Relaxed structures from a DFT study of the aqueous cleavage of the Ti-O bond of Ti(OH)3-OTi(OH)3 (a cluster model of TiO2) by H2PO4⁻; 3 further explicit waters

They can include metastable forms and fragments. Learned potentials proposed many of the starting structures.

The reactants' complex (14 H, 14 O, 1 P and 2 Ti atoms, charge -1, singlet), relaxed in B3LYP-D4 in a continuum of water:
31
pbc="F F F"
O -0.839 0.989 2.312
Ti 0.314 -0.373 2.496
O 1.866 0.005 1.608
O 0.618 -0.628 4.289
O -0.396 -1.867 1.739
Ti -1.419 -2.35 0.311
O -0.492 -1.929 -1.202
O -1.794 -4.143 0.401
O -2.914 -1.34 0.28
O -0.472 2.885 -0.787
P -1.438 1.684 -1.171
O -2.522 2.407 -2.107
O -0.688 0.631 -1.946
O -2.213 1.226 0.04
O 2.247 -1.71 -0.611
O 2.056 0.568 -2.222
O 1.966 2.145 -0.079
H -1.379 1.116 1.479
H 1.957 0.835 1.071
H 1.329 -1.191 4.635
H -0.574 -0.984 -1.521
H -2.34 -4.611 -0.251
H -2.755 -0.358 0.178
H -2.179 2.676 -2.976
H 2.242 -0.272 -1.74
H 0.449 2.625 -0.478
H 1.311 -1.923 -0.821
H 2.171 1.633 -0.914
H 1.07 0.611 -2.231
H 2.18 -1.194 0.223
H 2.637 2.841 -0.004

The products' complex (14 H, 14 O, 1 P and 2 Ti atoms, charge -1, singlet), relaxed in B3LYP-D4 in a continuum of water:
31
pbc="F F F"
O -0.495 -4.435 1.739
Ti -0.123 -2.748 1.113
O -1.642 -1.796 1.188
O 1.179 -1.997 2.139
O 0.51 -2.777 -0.61
Ti 1.686 0.6 -0.44
O 2.489 2.163 -0.972
O 1.625 0.594 1.376
O 2.466 -0.921 -1.003
O -2.356 0.15 -1.932
P -1.57 0.939 -0.928
O -0.033 0.575 -1.059
O -1.644 2.477 -1.336
O -1.97 0.763 0.527
O -0.374 2.193 2.15
O 0.233 3.833 -0.033
O -1.229 -2.227 -2.59
H 0.088 -5.196 1.584
H -1.777 -0.823 0.988
H 1.393 -1.045 1.961
H 2.829 2.31 -1.87
H 0.959 1.199 1.809
H 1.867 -1.715 -0.906
H -0.115 -2.587 -1.367
H -0.962 3.048 -0.862
H -1.065 1.674 1.655
H -0.714 2.343 3.044
H 1.067 3.459 -0.381
H 0.108 3.394 0.839
H -0.783 -2.098 -3.44
H -1.646 -1.35 -2.381

An intermediate (14 H, 14 O, 1 P and 2 Ti atoms, charge -1, singlet), relaxed in B3LYP-D4 in a continuum of water:
31
pbc="F F F"
O 0.076 2.833 -2.963
Ti 0.18 1.328 -1.926
O -0.691 -0.04 -2.763
O 1.858 0.833 -1.573
O -0.65 1.587 -0.298
Ti -1.379 0.453 0.888
O 2.644 1.427 2.148
O -1.349 1.163 2.584
O -3.033 0.028 0.358
O 1.279 -2.111 2.427
P 1.11 -1.716 0.892
O 2.151 -0.672 0.525
O -0.332 -1.068 0.816
O 1.129 -2.976 0.076
O 0.943 0.094 3.866
O 0.033 -2.598 -2.386
O -3.391 -0.121 -2.272
H 0.795 3.481 -3.037
H -0.404 -0.99 -2.629
H 2.021 0.222 -0.78
H 2.473 0.685 1.51
H -2.138 1.221 3.148
H -3.265 -0.016 -0.619
H 2.184 2.191 1.771
H -2.436 -0.063 -2.528
H 1.599 0.655 3.384
H 0.082 0.437 3.54
H 0.458 -2.752 -1.501
H 0.702 -2.863 -3.036
H 1.161 -1.314 3.037
H -3.807 0.663 -2.662

An intermediate (14 H, 14 O, 1 P and 2 Ti atoms, charge -1, singlet), relaxed in B3LYP-D4 in a continuum of water:
31
pbc="F F F"
O -1.297 0.777 4.297
Ti -1.022 -0.085 2.7
O 0.497 -1.145 2.734
O -2.437 -1.157 2.381
O -0.763 1.075 1.36
Ti -0.242 1.377 -0.38
O 0.305 1.677 -2.544
O -1.857 2.088 -0.929
O 0.851 2.845 -0.105
O 1.543 0.179 -0.328
P 0.847 -1.117 -0.822
O 0.853 -2.208 0.329
O -0.601 -0.547 -0.995
O 1.407 -1.765 -2.048
O 2.712 0.303 2.128
O -2.864 -1.787 -0.192
O 0.507 -0.423 -4.213
H -0.75 1.515 4.609
H 1.364 -0.658 2.696
H -2.657 -1.445 1.449
H 0.326 0.92 -3.192
H -1.967 2.349 -1.856
H 1.817 2.765 -0.1
H 0.67 -1.854 1.253
H -0.352 -0.788 -4.477
H 2.382 0.273 1.195
H 3.556 -0.171 2.116
H -2.033 -1.379 -0.546
H -2.779 -2.734 -0.376
H 1.149 2.141 -2.652
H 0.835 -1.022 -3.492

An intermediate (14 H, 14 O, 1 P and 2 Ti atoms, charge -1, singlet), relaxed in B3LYP-D4 in a continuum of water:
31
pbc="F F F"
O 2.495 3.185 -2.14
Ti 2.219 2.09 -0.701
O 3.116 0.57 -0.89
O 2.63 2.964 0.868
O 0.419 1.726 -0.529
Ti -0.526 0.726 1.354
O 0.335 2.042 2.267
O -1.302 -0.166 2.741
O -2.113 1.152 0.469
O 0.476 -0.714 0.722
P 0.741 -1.888 -0.289
O -0.28 -1.845 -1.408
O 0.512 -3.209 0.59
O 2.188 -1.875 -0.711
O -1.882 -2.733 1.796
O -0.666 0.519 -2.611
O -2.813 -1.467 -0.417
H 2.869 2.872 -2.98
H 2.789 -0.387 -0.827
H 3.39 2.741 1.43
H 1.128 2.501 1.909
H -1.565 -1.106 2.594
H -2.074 1.804 -0.249
H -1.624 0.65 -2.67
H -0.363 -3.181 1.066
H -2.365 -2.342 1.018
H -2.465 -3.412 2.167
H -0.037 1.339 -1.341
H -0.55 -0.391 -2.224
H -1.946 -1.638 -0.862
H -2.737 -0.528 -0.142

An intermediate (14 H, 14 O, 1 P and 2 Ti atoms, charge -1, singlet), relaxed in B3LYP-D4 in a continuum of water:
31
pbc="F F F"
O 2.322 -2.04 -0.718
Ti 0.677 -2.27 -1.435
O 0.692 -3.264 -2.97
O -0.478 -3.019 -0.287
O 0.049 -0.535 -1.716
Ti 0.451 1.318 -0.516
O 0.709 2.833 0.58
O -0.088 2.26 -2.005
O 2.212 0.891 -0.801
O -1.593 1.002 0.018
P -1.281 0.066 1.221
O 0.278 0.116 1.152
O -1.767 0.739 2.568
O -1.879 -1.306 1.165
O 2.243 -1.566 1.918
O -2.563 -0.085 -2.271
O -0.565 3.029 2.929
H 2.402 -1.971 0.277
H 1.443 -3.287 -3.586
H -1.03 -2.421 0.305
H 0.625 3.693 0.14
H -1.009 2.504 -2.182
H 2.489 -0.043 -0.888
H -3.102 -0.873 -2.107
H -1.333 1.635 2.759
H 1.882 -2.301 2.436
H -0.871 -0.465 -2.089
H 1.475 -0.963 1.751
H -2.442 0.335 -1.386
H 0.081 2.979 3.65
H -0.027 3.006 2.089
